Relaxed surfaces of CdBe4Te5 (Imm2)

Miller indices refer to the conventional cell with roughly a = 4.1 Å, b = 61.9 Å, c = 5.8 Å. A slab's termination, or an adsorbate's site, needn't be the most stable one. Unless it was free, the lattice is the bulk crystal's, which may come from another functional.

A (010) slab (12 Be, 3 Cd and 15 Te atoms), relaxed in r2SCAN+rVV10 with the first 19 atoms held:
30
Lattice="4.0745 0 0 0 5.828 0 0 0 43.1087" pbc="T T F"
Be 2.037 2.716 13.104
Te 0 4.154 13.078
Be 0 5.63 15.046
Te 2.037 1.24 15.072
Be 2.037 2.716 17.046
Te 0 4.154 17.009
Te 2.037 1.231 19.023
Be 0 5.645 18.961
Te 0 4.125 20.859
Be 2.037 2.757 20.96
Te 2.037 1.657 23.143
Cd 0 5.613 23.206
Be 2.037 2.753 25.319
Te 0 4.086 25.526
Te 2.037 1.176 27.178
Be 0 5.667 27.37
Cd 2.037 2.68 29.531
Te 0 4.559 29.531
Be 0 5.667 31.692
Te 2.037 1.302 7.09
Be 0 0.184 7.682
Be 2.037 2.703 9.107
Te 0 4.131 9.147
Te 2.037 1.25 11.122
Be 0 5.635 11.124
Te 2.037 1.19 31.903
Te 0 4.068 33.527
Be 2.037 2.727 33.852
Cd 0 0.248 35.382
Te 2.037 1.888 36.132

A (1 15 2) slab (60 Be, 15 Cd and 75 Te atoms), relaxed in r2SCAN+rVV10 with the first 32 atoms held:
150
Lattice="10.0185 0 0 -0.1905 35.6587 0 0 0 23.2299" pbc="T T F"
Te 5.745 15.5 9.876
Te 5.541 4.573 11.344
Te 5.409 32.967 11.299
Te 5.501 11.859 11.428
Be 6.293 30.706 11.426
Te 8.773 30.777 11.426
Be 2.956 33.019 11.413
Be 6.459 2.322 11.529
Te 8.891 2.552 11.544
Be 3.106 4.691 11.524
Cd 9.73 7.185 11.522
Be 2.97 26.136 11.518
Te 5.464 26.167 11.518
Te 2.112 28.437 11.456
Be 9.637 28.461 11.488
Cd 9.588 35.58 11.464
Be 6.42 9.619 11.624
Te 8.855 9.834 11.635
Be 3.068 11.987 11.619
Cd 9.703 14.432 11.606
Te 5.497 19.244 11.629
Be 9.675 21.537 11.607
Te 2.15 21.577 11.612
Te 8.816 23.847 11.551
Be 6.323 23.862 11.577
Be 6.384 16.947 11.739
Te 8.837 17.071 11.727
Be 3.017 19.28 11.691
Te 2.316 35.357 11.726
Te 2.462 7.013 11.82
Te 2.431 14.318 11.931
Te 2.095 31.786 13.354
Te 2.131 7.056 7.047
Te 2.084 35.276 7.013
Te 2.072 14.335 7.102
Te 5.48 5.088 7.242
Te 9.452 2.281 7.284
Te 5.42 12.425 7.344
Te 8.786 30.747 7.307
Te 5.452 33.108 7.293
Te 9.344 9.641 7.359
Te 5.378 19.58 7.408
Te 8.778 23.91 7.442
Te 5.453 26.172 7.392
Te 2.117 28.479 7.365
Te 9.304 16.945 7.467
Te 2.076 21.685 7.463
Cd 6.781 2.715 7.734
Be 0.085 0.046 7.824
Cd 6.682 10.041 7.835
Be 3.137 33.316 7.847
Be 3.192 5.119 7.873
Be 9.967 7.409 7.879
Cd 6.632 17.22 7.938
Be 6.49 31.039 7.933
Be 3.131 12.42 7.958
Be 9.925 14.713 7.966
Be 3.156 26.432 8.012
Be 9.829 28.71 7.967
Be 3.109 19.663 8.103
Be 9.805 21.875 8.095
Be 6.483 24.139 8.059
Te 8.834 5.802 9.237
Te 8.742 34.158 9.217
Cd 3.088 1.021 9.304
Te 8.791 13.098 9.32
Be 9.602 31.861 9.341
Be 6.285 34.204 9.333
Be 9.782 3.515 9.392
Be 6.374 5.885 9.381
Cd 3.014 8.335 9.386
Be 6.269 27.252 9.441
Te 5.411 29.546 9.449
Be 2.924 29.575 9.413
Te 2.056 31.894 9.417
Te 2.196 3.7 9.493
Be 9.722 10.82 9.483
Be 6.34 13.171 9.492
Cd 2.99 15.552 9.453
Be 2.936 22.686 9.54
Be 9.613 24.97 9.497
Te 8.757 27.266 9.518
Te 5.852 0.907 9.593
Te 2.136 11.014 9.589
Be 9.686 18.089 9.613
Be 6.259 20.402 9.554
Te 8.756 20.373 9.607
Te 5.422 22.7 9.623
Te 2.082 24.974 9.553
Te 5.778 8.234 9.702
Te 2.121 18.208 9.693
Te 2.243 3.342 13.39
Te 2.199 10.651 13.498
Te 2.135 25.006 13.529
Be 6.319 27.314 13.538
Te 8.808 27.286 13.47
Be 2.98 29.537 13.498
Te 5.476 29.616 13.463
Be 9.669 31.825 13.523
Te 5.612 1.237 13.595
Be 9.838 3.466 13.643
Te 8.836 20.418 13.632
Be 2.994 22.718 13.63
Te 5.484 22.706 13.575
Be 9.664 24.997 13.566
Be 3.159 1.083 13.675
Te 5.568 8.519 13.685
Be 9.792 10.772 13.743
Te 2.164 18.061 13.655
Be 6.349 20.407 13.656
Cd 6.326 5.775 13.827
Be 3.112 8.388 13.776
Te 5.496 15.807 13.782
Be 9.712 18.128 13.756
Cd 6.169 34.16 13.777
Te 8.958 34.16 13.797
Te 9.116 5.798 13.893
Cd 6.269 13.068 13.908
Be 3.045 15.75 13.865
Te 9.055 13.116 14.006
Be 3.252 26.478 15.019
Be -0.074 28.707 14.987
Be 0.11 0.204 15.119
Be 3.252 19.584 15.131
Be -0.09 21.926 15.105
Be 6.588 24.202 15.056
Be 6.586 30.942 15.127
Be 6.735 2.554 15.225
Be 0.062 7.508 15.213
Be 6.602 17.305 15.227
Be 6.678 9.848 15.316
Be -0.052 14.899 15.286
Cd 3.136 33.382 15.349
Cd 3.275 4.959 15.385
Cd 3.2 12.32 15.477
Te 9.065 2.266 15.633
Te 5.553 26.268 15.625
Te 2.222 28.528 15.604
Te 8.922 30.738 15.602
Te 9.014 9.57 15.73
Te 5.563 19.39 15.747
Te 2.214 21.661 15.703
Te 8.891 23.992 15.67
Te 2.365 0.247 15.836
Te 8.906 16.999 15.774
Te 2.324 7.493 15.914
Te 2.217 14.854 15.99
Te 5.668 32.818 16.225
Te 5.819 4.453 16.284
Te 5.744 11.753 16.362

A (110) slab (36 Be, 9 Cd and 45 Te atoms), relaxed in r2SCAN+rVV10 with the first 33 atoms held:
90
Lattice="5.828 0 0 -2.914 30.9788 0 0 0 26.4226" pbc="T T F"
Be -0.183 20.298 10.977
Te -1.703 22.191 11.101
Cd -0.215 24.534 11.256
Te -1.742 26.848 11.408
Be -0.161 28.688 11.529
Te -1.269 30.845 11.672
Be 2.753 2.022 11.814
Te 1.172 3.862 11.935
Cd 2.699 6.177 12.088
Te 1.211 8.519 12.242
Be 2.731 10.413 12.367
Te 1.24 12.361 12.495
Be 2.716 14.32 12.624
Te 1.24 16.284 12.754
Be 2.716 18.253 12.883
Te 1.231 20.226 13.013
Be 2.757 22.159 13.141
Te 1.657 24.337 13.284
Be 2.753 26.508 13.427
Te 1.176 28.363 13.55
Cd 2.68 30.711 13.704
Te 4.09 2.08 13.859
Be -0.161 3.935 13.981
Te 4.571 6.106 14.124
Be -0.157 8.284 14.268
Te 4.145 10.217 14.395
Be -0.198 12.19 14.525
Te 4.154 14.159 14.655
Be -0.198 16.123 14.785
Te -1.674 18.082 14.914
Be -0.183 20.03 15.042
Te -1.703 21.923 15.167
Cd -0.215 24.266 15.321
Te 1.591 0.22 7.129
Te -1.886 27.338 7.142
Te 1.057 4.076 7.682
Be -0.522 29.111 7.892
Te 1.084 8.836 8.029
Be 2.408 2.199 8.159
Cd -0.917 24.992 8.249
Cd 2.347 6.418 8.328
Te 1.172 12.648 8.432
Te 1.169 16.553 8.683
Te 1.824 24.525 8.791
Be 2.34 10.641 8.869
Te 1.117 20.469 8.881
Be 2.332 14.556 9.19
Be 2.787 26.886 9.265
Cd 5.779 0.041 9.42
Be 2.317 18.476 9.418
Te 1.189 28.714 9.506
Be 2.36 22.333 9.557
Te 4.123 2.293 9.802
Be -0.115 4.183 9.832
Te 4.561 6.349 9.953
Be -0.116 8.522 10.143
Te 4.175 10.454 10.374
Be -0.189 12.442 10.47
Te 4.194 14.42 10.657
Be -0.181 16.388 10.736
Te -1.65 18.351 10.897
Te -1.77 26.573 15.457
Be -0.151 28.417 15.69
Te -1.298 30.589 15.856
Be 2.784 1.773 15.972
Te 1.203 3.659 15.991
Te 1.258 8.17 16.259
Cd 2.882 5.882 16.374
Be 2.742 10.099 16.441
Te 1.276 12.063 16.498
Be 2.719 14.042 16.681
Te 1.273 16.019 16.747
Be 2.712 18.016 16.949
Te 1.281 20.004 17.015
Be 2.304 26.171 17.062
Be 2.77 22.048 17.267
Cd 2.294 30.476 17.491
Be 5.314 3.82 17.643
Te 1.418 24.076 17.623
Be -0.502 7.944 17.846
Te 1.023 28.045 17.789
Be -0.593 11.919 17.977
Te 3.978 1.904 18.103
Be -0.602 15.889 18.217
Te 4.095 9.89 18.479
Be -0.621 19.843 18.473
Te 4.526 5.838 18.651
Te 4.089 13.861 18.705
Te 4.076 17.807 18.965
Te -1.605 21.818 19.149
